Relaxed surfaces of Pt3Mg2O10H4 (R-3)

Miller indices refer to the conventional cell with roughly a = 29.8 Å, c = 3.1 Å. A slab's termination, or an adsorbate's site, needn't be the most stable one. Unless it was free, the lattice is the bulk crystal's, which may come from another functional.

A (40-41) slab (48 H, 24 Mg, 120 O and 36 Pt atoms), relaxed in r2SCAN with the first 101 atoms held:
228
Lattice="17.6803 0 0 -7.3691 16.0713 0 0 0 27.7591" pbc="T T F"
O 6.832 13.962 11.339
Pt 0.247 1.032 11.614
H 6.748 5.933 11.555
O 6.001 6.546 11.643
O 10.554 8.221 11.55
H 7.995 9.891 11.629
H 5.659 11.322 11.601
O 4.894 11.904 11.647
Pt 11.697 0.528 11.926
O 8.845 6.235 11.946
H 11.423 8.462 11.91
O 4.038 4.07 11.954
Mg 8.712 14.576 11.958
O 11.25 5.28 12.168
O -2.824 10.251 12.165
Pt -4.396 11.499 12.189
O 11.664 12.759 12.189
O 2.037 1.664 12.267
O 5.222 9.101 12.405
Mg 3.646 10.447 12.418
O 1.981 11.637 12.353
O 9.504 3.418 12.623
H 7.933 12.433 12.649
H -5.873 13.647 12.555
Mg 5.12 13.741 12.58
O 10.488 15.349 12.624
O 11.868 2.335 12.781
O 3.515 6.476 12.781
Mg 8.883 8.084 12.825
H 2.196 8.178 12.849
H 6.07 9.392 12.755
Mg 10.357 11.378 12.986
O 8.78 12.724 12.999
O 1.655 4.09 13.137
O 12.022 10.188 13.051
O 10.122 0.474 13.236
O 2.339 9.066 13.215
Pt 0.718 10.326 13.215
O -0.854 11.574 13.24
Mg 5.29 7.249 13.446
O -0.346 1.683 13.45
Pt 9.675 5.226 13.479
H 2.58 13.363 13.495
O 5.157 15.59 13.458
Pt 3.444 4.722 13.79
O 9.109 9.921 13.757
H 8.344 10.503 13.804
H 6.007 11.934 13.776
O 8.002 15.279 13.761
H 7.254 15.892 13.849
O 3.449 13.604 13.854
Pt 1.478 2.304 14.107
Pt 10.318 2.304 14.107
O 7.171 7.863 14.066
O -0.625 9.057 14.072
Pt -2.207 10.339 14.107
O -3.788 11.621 14.143
O 6.096 12.816 14.149
H 6.013 4.786 14.365
O 9.818 7.075 14.36
H 7.26 8.745 14.439
H 4.923 10.175 14.411
Pt 9.823 15.956 14.424
O 5.265 5.399 14.453
O 4.159 10.757 14.458
H 10.687 7.316 14.72
Pt 3.592 15.452 14.736
O 3.302 2.924 14.764
O 8.11 5.088 14.757
Mg 7.977 13.43 14.768
O 10.515 4.133 14.978
O -3.559 9.104 14.975
Pt 12.549 10.352 14.999
O 10.929 11.613 14.999
O 1.301 0.518 15.077
O 4.487 7.955 15.215
Mg 2.91 9.301 15.228
O 1.245 10.49 15.164
O 8.768 2.272 15.433
H 11.071 12.501 15.365
Mg 4.384 12.595 15.39
O 9.752 14.203 15.434
H 7.197 11.287 15.459
O 11.133 1.189 15.591
O 2.779 5.33 15.591
Mg 8.147 6.937 15.635
H 5.334 8.245 15.565
H 1.46 7.032 15.659
Mg 9.622 10.232 15.796
O 8.045 11.578 15.81
O 0.919 2.943 15.948
O 11.287 9.042 15.861
O 1.603 7.92 16.026
Pt -0.017 9.18 16.025
O -1.589 10.428 16.05
O 2.017 15.399 16.046
O 16.598 0.537 16.261
Pt 8.939 4.08 16.289
Mg 4.555 6.102 16.256
H 1.844 12.216 16.305
O 4.422 14.444 16.268
O 5.602 8.026 6.756
O 3.532 5.988 7.295
H 16.564 2.122 7.445
O 1.467 3.692 7.618
H 9.109 10.434 7.662
H -5.496 13.285 7.744
H 7.322 15.459 7.679
Mg 6.849 9.128 7.815
H 4.213 16.037 7.89
O -0.651 1.474 7.976
Pt 5.134 6.818 8.098
H 6.114 12.918 8.109
O 12.457 0.065 8.275
O 8.529 9.998 8.287
Pt 3.111 4.503 8.41
O -5.569 12.647 8.457
O 7.669 15.159 8.522
Pt 1.062 2.213 8.765
H 7.698 7.008 8.939
O 6.879 7.538 8.989
Pt -3.827 11.784 8.971
O 5.701 12.981 8.971
Mg 9.354 15.896 9.145
O 4.876 5.099 9.209
O 9.676 7.384 9.187
Pt 12.55 1.811 9.318
O 5.833 10.126 9.294
H 6.583 10.729 9.396
O 2.63 12.597 9.376
O 2.838 2.748 9.5
O -2.096 11.381 9.451
H 8.888 13.633 9.52
Mg 4.403 11.659 9.614
Mg 5.965 14.863 9.634
O 0.846 0.446 9.791
O 4.327 7.458 9.817
Mg 9.498 9.216 9.943
O 12.58 3.542 10.042
O 10.079 4.596 9.951
H 2.9 9.398 9.997
O 9.62 13.949 10.069
O 2.46 5.137 10.241
Mg 11.108 12.577 10.204
O -5.039 11.158 10.344
O 10.89 1.664 10.411
O 3.132 10.236 10.413
Pt 1.504 11.59 10.461
O -0.056 12.715 10.538
O 0.427 2.783 10.591
Mg 6.023 8.417 10.611
O 13.301 0.592 10.697
Pt 10.292 6.38 10.655
H 9.04 11.558 10.67
H 3.304 14.566 10.671
O 9.862 11.072 10.804
H 6.81 13.164 10.795
O 16.092 0.389 10.995
Pt 4.21 5.821 10.967
O 4.186 14.756 11.022
H 15.36 1.003 11.148
O 7.883 9.018 11.244
Pt 2.241 3.421 11.29
Pt 11.031 3.52 11.278
O 0.139 10.267 11.255
Pt -1.469 11.523 11.27
O -2.968 12.73 11.571
O 8.319 8.799 16.488
Pt 2.729 3.512 16.601
H 7.487 9.266 16.607
O 7.308 14.05 16.596
O -1.405 7.973 16.734
O 2.714 12.435 16.655
H 6.581 14.677 16.72
Pt 0.76 1.117 16.944
Pt 9.6 1.156 16.91
O 6.43 6.683 16.903
Pt -2.957 9.197 16.899
H 5.636 10.763 16.858
O -4.561 10.477 16.951
O 5.459 11.699 16.997
O 9.081 5.914 17.18
O 4.451 4.239 17.303
Pt 9.154 14.749 17.268
H 5.145 3.571 17.367
H 6.237 7.467 17.429
O 7.387 4.019 17.472
H 9.95 6.243 17.492
O 3.445 9.632 17.529
O 13.372 7.984 17.618
Pt 2.881 14.313 17.583
O 2.435 1.919 17.655
O 9.833 2.978 17.659
H 4.177 9.013 17.666
Mg 7.4 12.241 17.674
Pt 11.804 9.148 17.819
O 7.896 1.051 17.884
O 0.58 9.362 17.87
O 10.147 10.423 17.873
O 3.696 6.924 17.97
Mg 3.76 11.513 18.036
O -6.885 15.585 17.959
Mg 2.158 8.109 18.076
O 10.486 0.061 18.271
O 10.486 7.881 18.253
H 10.304 11.261 18.329
Mg 7.43 5.788 18.456
Mg 8.771 8.953 18.482
O 8.932 13.338 18.461
H 3.848 6.243 18.628
O -2.345 9.667 18.706
O 7.452 10.489 18.666
O 1.282 14.322 18.676
O 3.891 13.289 18.837
Pt 7.362 2.723 18.907
Pt -0.585 8.845 19.311
O 7.715 7.513 19.361
H 6.868 10.394 19.421
Pt 0.558 15.851 19.42
O 12.483 9.439 19.594
O 6.845 4.427 19.861
O 1.185 8.028 19.856
O 7.205 1.326 20.195
Pt -3.498 8.931 20.156
H 7.498 7.581 20.291
H 1.069 7.364 20.538
O -1.779 8.439 20.737
H 6.967 4.342 20.808

A (40-41) slab (48 H, 24 Mg, 120 O and 36 Pt atoms), relaxed in r2SCAN with the first 101 atoms held:
228
Lattice="17.6803 0 0 -7.3691 16.0713 0 0 0 27.7591" pbc="T T F"
O 6.832 13.962 11.339
Pt 0.247 1.032 11.614
H 6.748 5.933 11.555
O 6.001 6.546 11.643
O 10.554 8.221 11.55
H 7.995 9.891 11.629
H 5.659 11.322 11.601
O 4.894 11.904 11.647
Pt 11.697 0.528 11.926
O 8.845 6.235 11.946
H 11.423 8.462 11.91
O 4.038 4.07 11.954
Mg 8.712 14.576 11.958
O 11.25 5.28 12.168
O -2.824 10.251 12.165
Pt -4.396 11.499 12.189
O 11.664 12.759 12.189
O 2.037 1.664 12.267
O 5.222 9.101 12.405
Mg 3.646 10.447 12.418
O 1.981 11.637 12.353
O 9.504 3.418 12.623
H 7.933 12.433 12.649
H -5.873 13.647 12.555
Mg 5.12 13.741 12.58
O 10.488 15.349 12.624
O 11.868 2.335 12.781
O 3.515 6.476 12.781
Mg 8.883 8.084 12.825
H 2.196 8.178 12.849
H 6.07 9.392 12.755
Mg 10.357 11.378 12.986
O 8.78 12.724 12.999
O 1.655 4.09 13.137
O 12.022 10.188 13.051
O 10.122 0.474 13.236
O 2.339 9.066 13.215
Pt 0.718 10.326 13.215
O -0.854 11.574 13.24
Mg 5.29 7.249 13.446
O -0.346 1.683 13.45
Pt 9.675 5.226 13.479
H 2.58 13.363 13.495
O 5.157 15.59 13.458
Pt 3.444 4.722 13.79
O 9.109 9.921 13.757
H 8.344 10.503 13.804
H 6.007 11.934 13.776
O 8.002 15.279 13.761
H 7.254 15.892 13.849
O 3.449 13.604 13.854
Pt 1.478 2.304 14.107
Pt 10.318 2.304 14.107
O 7.171 7.863 14.066
O -0.625 9.057 14.072
Pt -2.207 10.339 14.107
O -3.788 11.621 14.143
O 6.096 12.816 14.149
H 6.013 4.786 14.365
O 9.818 7.075 14.36
H 7.26 8.745 14.439
H 4.923 10.175 14.411
Pt 9.823 15.956 14.424
O 5.265 5.399 14.453
O 4.159 10.757 14.458
H 10.687 7.316 14.72
Pt 3.592 15.452 14.736
O 3.302 2.924 14.764
O 8.11 5.088 14.757
Mg 7.977 13.43 14.768
O 10.515 4.133 14.978
O -3.559 9.104 14.975
Pt 12.549 10.352 14.999
O 10.929 11.613 14.999
O 1.301 0.518 15.077
O 4.487 7.955 15.215
Mg 2.91 9.301 15.228
O 1.245 10.49 15.164
O 8.768 2.272 15.433
H 11.071 12.501 15.365
Mg 4.384 12.595 15.39
O 9.752 14.203 15.434
H 7.197 11.287 15.459
O 11.133 1.189 15.591
O 2.779 5.33 15.591
Mg 8.147 6.937 15.635
H 5.334 8.245 15.565
H 1.46 7.032 15.659
Mg 9.622 10.232 15.796
O 8.045 11.578 15.81
O 0.919 2.943 15.948
O 11.287 9.042 15.861
O 1.603 7.92 16.026
Pt -0.017 9.18 16.025
O -1.589 10.428 16.05
O 2.017 15.399 16.046
O 16.598 0.537 16.261
Pt 8.939 4.08 16.289
Mg 4.555 6.102 16.256
H 1.844 12.216 16.305
O 4.422 14.444 16.268
O 5.602 8.024 6.757
O 3.534 5.985 7.295
H 16.571 2.115 7.44
O 1.471 3.687 7.618
H 9.111 10.433 7.662
H -5.517 13.234 7.71
H 7.32 15.461 7.682
Mg 6.85 9.128 7.815
H 4.217 16.04 7.892
O -0.644 1.468 7.973
Pt 5.135 6.817 8.099
H 6.121 12.919 8.111
O 12.462 0.067 8.276
O 8.53 9.996 8.286
Pt 3.113 4.5 8.41
O -5.581 12.621 8.444
O 7.67 15.157 8.523
Pt 1.065 2.208 8.765
H 7.694 7.001 8.939
O 6.88 7.537 8.989
Pt -3.83 11.768 8.969
O 5.705 12.98 8.972
Mg 9.357 15.89 9.145
O 4.878 5.098 9.21
O 9.689 7.386 9.185
Pt 12.556 1.813 9.32
O 5.832 10.124 9.293
H 6.58 10.73 9.395
O 2.627 12.603 9.371
O 2.841 2.747 9.502
O -2.107 11.327 9.456
H 8.891 13.63 9.521
Mg 4.401 11.664 9.612
Mg 5.966 14.864 9.634
O 0.847 0.445 9.794
O 4.328 7.457 9.817
Mg 9.501 9.219 9.943
O 12.584 3.544 10.044
O 10.082 4.598 9.95
H 2.893 9.405 9.993
O 9.622 13.948 10.069
O 2.462 5.136 10.24
Mg 11.112 12.574 10.199
O 10.889 1.663 10.412
O 3.132 10.242 10.407
O -5.039 11.157 10.35
Pt 1.507 11.595 10.463
O 0.429 2.782 10.59
Mg 6.023 8.419 10.611
O -0.056 12.715 10.57
O 13.302 0.593 10.699
Pt 10.292 6.381 10.656
H 9.041 11.559 10.668
H 3.305 14.568 10.669
O 9.861 11.073 10.803
H 6.81 13.165 10.794
O 16.094 0.388 10.994
Pt 4.211 5.821 10.967
O 4.186 14.756 11.021
H 15.36 1.002 11.145
O 7.884 9.019 11.242
Pt 2.242 3.42 11.29
Pt 11.032 3.52 11.279
O 0.147 10.256 11.254
Pt -1.469 11.516 11.27
O -2.979 12.728 11.549
O 8.319 8.798 16.487
Pt 2.73 3.514 16.6
H 7.489 9.267 16.616
O 7.309 14.051 16.596
O -1.407 7.976 16.734
O 2.716 12.436 16.651
H 6.579 14.675 16.72
Pt 0.76 1.119 16.943
Pt 9.599 1.155 16.907
O 6.426 6.685 16.9
Pt -2.956 9.193 16.897
H 5.63 10.765 16.86
O -4.555 10.47 16.956
O 5.457 11.702 17
O 9.076 5.913 17.182
O 4.447 4.24 17.304
Pt 9.153 14.75 17.268
H 5.141 3.573 17.378
H 6.239 7.469 17.429
O 7.377 4.019 17.463
H 9.941 6.252 17.5
O 3.448 9.632 17.523
O 9.837 2.971 17.648
O 13.368 7.979 17.606
Pt 2.882 14.311 17.58
O 2.432 1.921 17.652
H 4.179 9.013 17.659
Mg 7.397 12.235 17.675
Pt 11.804 9.139 17.813
O 7.889 1.048 17.879
O 0.586 9.373 17.872
O 10.15 10.416 17.871
O 3.689 6.923 17.967
Mg 3.754 11.514 18.039
O -6.887 15.587 17.958
Mg 2.158 8.118 18.079
O 10.491 0.055 18.262
O 10.482 7.87 18.266
H 10.312 11.249 18.334
Mg 7.418 5.781 18.454
Mg 8.775 8.941 18.484
O 8.928 13.345 18.462
H 3.844 6.249 18.632
O -2.345 9.66 18.708
O 7.457 10.484 18.664
O 1.298 14.314 18.716
Pt 7.319 2.71 18.887
O 3.871 13.28 18.854
Pt -0.58 8.863 19.318
O 7.701 7.507 19.359
H 6.867 10.383 19.413
Pt 0.525 15.843 19.401
O 12.469 9.385 19.612
O 6.793 4.411 19.836
O 1.19 8.052 19.864
O 7.142 1.309 20.178
Pt -3.494 8.941 20.161
H 7.498 7.571 20.292
H 1.079 7.407 20.566
H 6.848 4.309 20.788
O -1.772 8.465 20.754

A (40-41) slab (48 H, 24 Mg, 120 O and 36 Pt atoms), relaxed in r2SCAN with the first 140 atoms held:
228
Lattice="17.6803 0 0 -7.3691 16.0713 0 0 0 29.5967" pbc="T T F"
O 3.559 0.127 11.475
O 13.457 8.719 11.454
O -0.617 13.69 11.451
Pt -2.189 14.938 11.475
O 4.243 5.103 11.553
O 4.187 15.076 11.639
O 7.429 12.54 11.691
Mg 5.852 13.886 11.704
H 3.702 1.015 11.841
Mg 14.695 1.109 11.865
O 2.383 2.717 11.91
O 11.71 6.858 11.909
H 10.139 15.872 11.935
H 8.276 12.831 12.041
O 14.075 5.775 12.067
O 5.721 9.915 12.067
Mg 11.089 11.523 12.111
H 4.402 11.617 12.135
O 0.676 0.092 12.285
O -3.452 13.628 12.337
Mg -5.117 14.817 12.272
O 3.861 7.529 12.423
O 12.328 3.913 12.522
O 4.545 12.505 12.501
Pt 2.925 13.766 12.501
O 1.353 15.014 12.525
O 14.733 2.958 12.744
O 1.86 5.123 12.736
Mg 7.497 10.688 12.732
H 12.156 0.731 12.781
Pt 11.881 8.665 12.765
O -0.103 2.647 13.047
O 11.315 13.361 13.043
O 13.025 0.972 13.14
H -0.85 3.26 13.135
Pt 5.651 8.161 13.076
H 10.55 13.942 13.09
H 8.214 15.373 13.062
O 15.672 0.184 13.435
Pt 3.685 5.743 13.393
Pt 12.525 5.743 13.393
O 9.377 11.302 13.351
O 1.581 12.497 13.358
Pt 0 13.779 13.393
O -1.581 15.06 13.429
O 12.025 10.514 13.646
Pt 1.718 3.324 13.71
H 8.22 8.225 13.651
O 7.472 8.839 13.739
H 9.466 12.184 13.725
H 7.13 13.615 13.697
O 6.365 14.196 13.744
Pt 13.168 2.82 14.022
O 10.316 8.527 14.042
H -4.787 10.755 14.006
Mg -0.128 0.798 14.054
O 5.509 6.363 14.05
O 12.721 7.572 14.264
O -1.353 12.543 14.261
Pt -2.925 13.791 14.285
O -4.545 15.052 14.285
O 3.508 3.957 14.363
O 3.452 13.93 14.449
O 6.693 11.394 14.501
Mg 5.117 12.74 14.514
O 1.648 1.57 14.72
O 10.975 5.711 14.719
H 9.404 14.726 14.745
H -4.402 15.94 14.651
Mg 6.591 16.034 14.676
O 13.339 4.628 14.877
O 4.986 8.769 14.877
Mg 10.354 10.376 14.921
H 3.667 10.471 14.945
H 7.541 11.685 14.851
O -4.187 12.481 15.147
Mg -5.852 13.671 15.082
O 10.252 15.017 15.096
O 3.126 6.383 15.234
O 11.593 2.767 15.332
O 3.81 11.359 15.311
Pt 2.189 12.619 15.311
O 0.617 13.867 15.336
O 1.125 3.976 15.546
Mg 6.761 9.542 15.542
O 13.997 1.812 15.554
Pt 11.146 7.519 15.575
H 4.051 15.656 15.591
O 16.842 1.501 15.858
H 16.094 2.114 15.946
Pt 4.915 7.015 15.887
O 10.58 12.214 15.853
H 9.815 12.796 15.9
H 7.478 14.226 15.872
O 4.92 15.897 15.95
Pt 2.949 4.596 16.204
Pt 11.789 4.596 16.204
O 8.642 10.156 16.162
O 0.846 11.35 16.168
Pt -0.736 12.632 16.204
O -2.317 13.914 16.239
O 7.567 15.109 16.245
Pt 0.983 2.178 16.52
H 7.484 7.079 16.461
O 6.736 7.692 16.549
O 11.289 9.367 16.457
H 8.731 11.038 16.535
H 6.394 12.468 16.507
O 5.63 13.05 16.554
Pt 12.433 1.674 16.832
H 12.158 9.609 16.816
O 4.773 5.217 16.861
O 9.581 7.381 16.853
Mg 9.448 15.723 16.865
O 11.986 6.426 17.075
O -2.088 11.397 17.071
Pt -3.66 12.645 17.096
O -5.281 13.905 17.096
O 2.772 2.81 17.174
O 5.958 10.247 17.311
Mg 4.381 11.594 17.325
O 2.716 12.783 17.26
O 0.912 0.424 17.53
O 10.239 4.565 17.53
H -5.138 14.793 17.462
Mg 5.855 14.888 17.486
H 8.668 13.58 17.556
O 12.604 3.482 17.688
O 4.25 7.623 17.687
Mg 9.618 9.23 17.731
H 6.805 10.538 17.662
H 2.931 9.325 17.756
Mg 11.093 12.524 17.893
O 9.516 13.87 17.906
O 2.39 5.236 18.044
O -4.923 11.335 17.958
O 10.857 1.621 18.143
O 3.074 10.212 18.122
Pt 1.454 11.473 18.122
O -0.118 12.721 18.146
H -1.539 3.797 6.767
H 15.158 0.608 7.194
O 15.93 3.723 7.698
O 15.109 0.597 8.151
H 8.729 13.784 8.159
O 4.799 15.878 8.487
Pt -2.271 5.431 8.616
O 8.018 13.626 8.782
Mg 6.671 15.117 8.872
Mg 15.393 2.333 9.045
O 6.627 10.78 9.031
O -2.983 7 9.311
H 5.192 12.839 9.268
O 4.696 8.545 9.526
O 2.075 15.989 9.609
O 5.381 13.669 9.725
Pt 3.749 14.956 9.693
O 2.756 6.102 9.811
O 12.893 5.159 9.926
Mg 8.183 11.919 9.867
H 10.566 12.85 9.885
H 16.51 0.562 10.02
H 12.843 2.014 9.953
H 0.07 4.353 9.955
O 0.777 3.716 10.112
O 15.484 4.14 10.083
Pt 6.344 9.398 10.23
O 13.726 2.195 10.301
O 16.476 1.393 10.512
Pt 4.407 6.947 10.54
O 10.099 12.307 10.522
O -0.906 15.981 10.464
Pt 13.314 6.968 10.63
O 2.371 13.681 10.56
Pt 0.775 14.953 10.568
H 7.898 14.863 10.779
Pt 2.46 4.529 10.882
H 8.941 9.482 10.91
O 8.169 10.081 10.927
O 7.098 15.387 10.92
Pt 13.861 4.021 11.21
O 6.214 7.569 11.233
Mg 0.572 2.045 11.251
O 10.843 9.634 11.501
O 13.471 0.706 18.096
Mg 6.062 8.294 18.346
O 0.419 2.77 18.363
Pt 10.453 6.319 18.387
O 16.145 0.258 18.669
H 15.373 0.857 18.687
Pt 4.173 5.81 18.714
O 9.847 11.024 18.677
H 9.047 11.548 18.818
Pt 11 3.372 18.967
Pt -1.511 11.458 19.029
O -3.106 12.73 19.037
Pt 2.227 3.392 19.056
O 7.838 8.947 19.085
O 0.171 10.43 19.132
O 6.845 14.103 19.074
O 10.588 8.145 19.295
Pt 0.289 0.941 19.367
O 8.83 6.199 19.514
O 5.857 6.623 19.485
H 6.564 5.986 19.641
H 11.471 8.325 19.644
H 7.804 9.777 19.576
O 11.421 5.181 19.671
H 6.379 13.56 19.712
Mg 8.761 14.492 19.729
O 3.877 4.237 19.786
Pt -4.485 11.455 19.904
O 11.563 12.742 19.871
O -2.811 10.422 19.988
O 1.937 1.794 20.071
O 9.616 3.34 20.285
H -5.927 13.571 20.329
Mg 8.921 8.007 20.551
O 10.318 15.631 20.566
Mg 10.274 11.294 20.725
O 8.927 12.785 20.815
Pt 8.904 4.909 20.981
O 12.146 10.533 21.109
O 9.205 9.742 21.446
H 8.215 12.626 21.438
O 8.384 6.616 21.898
H 9.156 9.732 22.403
H 8.173 6.543 22.83

A (32-51) slab (48 H, 24 Mg, 120 O and 36 Pt atoms), relaxed in r2SCAN with the first 96 atoms held:
228
Lattice="17.2144 0 0 8.1351 16.798 0 0 0 26.9881" pbc="T T F"
Pt 13.605 6.929 11.213
O 22.32 13.546 11.278
O 18.61 3.422 11.375
H 24.448 16.652 11.412
H 17.738 3.038 11.507
Pt 12.486 9.845 11.46
O 23.576 16.268 11.544
O 19.866 6.145 11.641
Pt 11.367 12.761 11.706
O 7.405 0.691 11.776
Pt 11.058 1.246 11.829
O 14.619 2.185 11.751
H 15.403 1.71 12.043
Mg 10.101 15.628 12.009
Mg 3.035 2.411 12.142
O 6.688 3.156 12.137
O 13.443 5.076 12.081
Mg 18.061 5.285 12.084
O 21.291 8.714 12.075
H 12.545 4.718 12.172
O 12.272 8.016 12.328
Pt 19.465 7.956 12.422
O 12.737 0.297 12.533
O 16.15 4.572 12.452
H 16.847 7.69 12.508
O 5.646 11.319 12.5
O 11.179 10.956 12.564
H 4.052 4.882 12.683
H 0.588 0.613 12.781
O 4.764 1.554 12.826
Pt 8.324 2.169 12.84
O 17.609 7.165 12.801
O 14.739 7.369 12.817
Pt 20.999 10.568 12.84
O 11.884 2.785 12.854
H 16.06 3.725 12.899
O 10.044 13.768 12.863
O 7.174 13.972 12.879
H 20.731 16.254 12.998
O 3.911 4.042 13.148
O 13.604 10.181 13.116
O 19.137 9.818 13.181
H 7.936 13.447 13.172
O 8.633 16.565 13.229
Pt 22.532 13.18 13.259
O 12.511 13.12 13.353
O 9.96 1.183 13.544
Mg 13.613 1.927 13.538
H 12.238 16.418 13.508
H 18.46 2.629 13.638
O 20.706 12.422 13.605
Mg 23.936 15.851 13.597
O 11.34 16.061 13.6
Mg 14.682 5.509 13.671
O 2.029 2.154 13.93
Pt 5.59 3.093 13.851
O 9.243 3.648 13.905
Pt 13.416 8.376 13.974
O 22.132 14.992 14.04
O 18.421 4.868 14.137
H 16.124 1.301 14.173
Pt 12.297 11.291 14.221
O 15.252 0.916 14.305
H 17.549 4.484 14.269
O 19.677 7.591 14.402
O 7.216 2.137 14.538
O 14.43 3.631 14.512
Pt 11.178 14.207 14.468
Pt 10.869 2.692 14.591
Mg 1.777 0.276 14.771
H 15.214 3.156 14.804
O 13.254 6.522 14.842
Mg 17.872 6.731 14.845
O 21.102 10.16 14.837
Mg 2.846 3.858 14.904
O 6.499 4.602 14.898
H 12.356 6.165 14.934
O 12.083 9.463 15.089
O 15.961 6.018 15.213
Pt 19.276 9.403 15.183
O 12.548 1.743 15.294
H 16.658 9.136 15.27
O 10.99 12.402 15.326
O 22.671 12.765 15.261
H 3.863 6.329 15.445
H 17.613 2.06 15.543
O 4.575 3 15.588
Pt 8.135 3.616 15.602
O 11.695 4.231 15.616
O 17.42 8.611 15.563
O 14.55 8.815 15.579
Pt 20.81 12.015 15.602
O 9.855 15.214 15.625
O 24.199 15.418 15.641
H 15.871 5.171 15.661
H 12.407 0.903 15.759
O 14.282 4.385 7.022
H 4.718 1.637 7.182
H 12.235 13.094 7.3
O 13.594 7.218 7.478
H 10.834 16.021 7.504
O 4.437 0.866 7.681
O 12.538 10.119 7.72
O 11.532 13.023 7.948
H 1.128 1.513 8.031
Mg 14.746 2.824 8.134
H 14.659 0.197 8.274
Pt 13.658 5.478 8.398
O 10.533 15.95 8.412
O 9.752 0.71 8.473
O 2.553 4.917 8.566
Pt 14.193 16.793 8.555
Pt 12.616 8.364 8.651
O 14.788 1.006 8.772
O 1.527 1.944 8.789
Pt 11.551 11.252 8.916
O 15.795 15.982 9.119
Pt 19.492 16.724 9.105
O 4.1 7.322 9.217
Mg 10.424 14.19 9.217
Mg 3.144 0.853 9.27
Mg 18.279 3.773 9.311
O 6.928 1.643 9.393
O 16.263 3.272 9.419
O 13.523 3.68 9.435
H 16.399 2.321 9.55
H 12.628 3.34 9.571
O 12.427 6.585 9.611
O 5.646 9.949 9.622
O 21.217 15.767 9.618
H 17.048 6.189 9.735
Pt 19.64 6.396 9.671
O 11.351 9.497 9.847
H 8.791 15.801 9.769
H 4.34 3.411 9.915
O 14.818 5.948 9.963
H 8.01 12.018 10.039
O 7.203 12.551 9.99
O 4.886 0.105 10.15
Pt 8.57 0.674 10.069
O 17.751 5.626 10.087
Pt 21.172 9.026 10.072
O 10.255 12.361 10.08
H 21.083 14.914 10.056
O 12.167 1.392 10.175
O 13.734 8.734 10.317
O 4.111 2.593 10.373
O 19.312 8.292 10.435
O 8.808 15.048 10.375
Pt 22.7 11.649 10.511
Mg 13.954 0.499 10.639
O 12.645 11.675 10.553
H 1.483 1.051 10.719
H 12.455 14.965 10.823
O 18.313 16.522 10.793
Mg 14.893 4.04 10.892
O 20.869 10.923 10.867
Mg 6.972 14.334 10.894
O 11.556 14.607 10.866
Pt 5.781 1.642 11.105
O 9.442 2.212 11.145
O 2.248 0.686 11.186
O 3.702 5.491 15.894
O 13.364 11.632 15.89
O 17.498 1.211 15.984
O 18.965 11.246 15.966
Pt 22.37 14.623 16.012
H 7.726 14.889 15.971
O 12.231 14.558 16.162
O 9.76 2.653 16.303
Mg 13.432 3.406 16.302
Mg 15.625 0.554 16.36
O 2.883 0.714 16.439
H 3.797 1.031 16.404
O 20.558 13.848 16.39
O 9.04 5.175 16.5
Mg 14.528 7.007 16.558
O 1.787 3.523 16.733
H 18.095 3.844 16.676
Pt 5.383 4.479 16.652
Pt 13.133 9.824 16.759
O 21.982 16.394 16.828
Pt 12.004 12.73 17.039
O 14.984 2.359 17.111
H 15.792 2.884 17.095
O 6.922 3.375 17.131
O 18.312 6.373 17.146
O 19.457 9.091 17.157
Pt 10.628 4.263 17.318
O 14.292 5.073 17.291
Pt 10.834 15.622 17.308
Mg 2.635 5.175 17.515
H 17.459 6.072 17.49
Mg 17.626 8.32 17.567
O 20.998 11.648 17.56
Mg 1.431 1.643 17.674
H 15.134 4.911 17.732
O 13.099 8.038 17.673
O 6.307 5.817 17.766
H 12.23 7.597 17.762
O 12.045 10.937 17.902
O 12.215 3.209 18.044
O 15.942 7.401 17.977
Pt 19.171 10.956 17.956
O 22.588 14.277 17.99
O 11.605 5.772 18.117
O 10.886 13.832 18.144
O 4.209 4.267 18.182
Pt 8.048 5.545 18.218
O 15.987 0.199 18.339
Pt 20.748 13.539 18.403
H 11.932 2.396 18.476
O 17.443 10.089 18.513
O 9.871 16.616 18.559
H 15.448 7.717 18.736
H 16.753 10.728 18.705
H 24.857 16.484 18.71
O 17.278 2.604 18.848
Pt 22.288 16.164 18.799
O 9.447 4.548 18.926
Mg 13.115 4.811 18.874
O 19.072 12.612 18.91
Mg 15.355 2.091 19.169
O 20.638 15.208 19.301
H 17.624 3.274 19.441
O 14.489 3.818 19.874
O 14.056 0.769 19.987
H 14.466 3.8 20.833
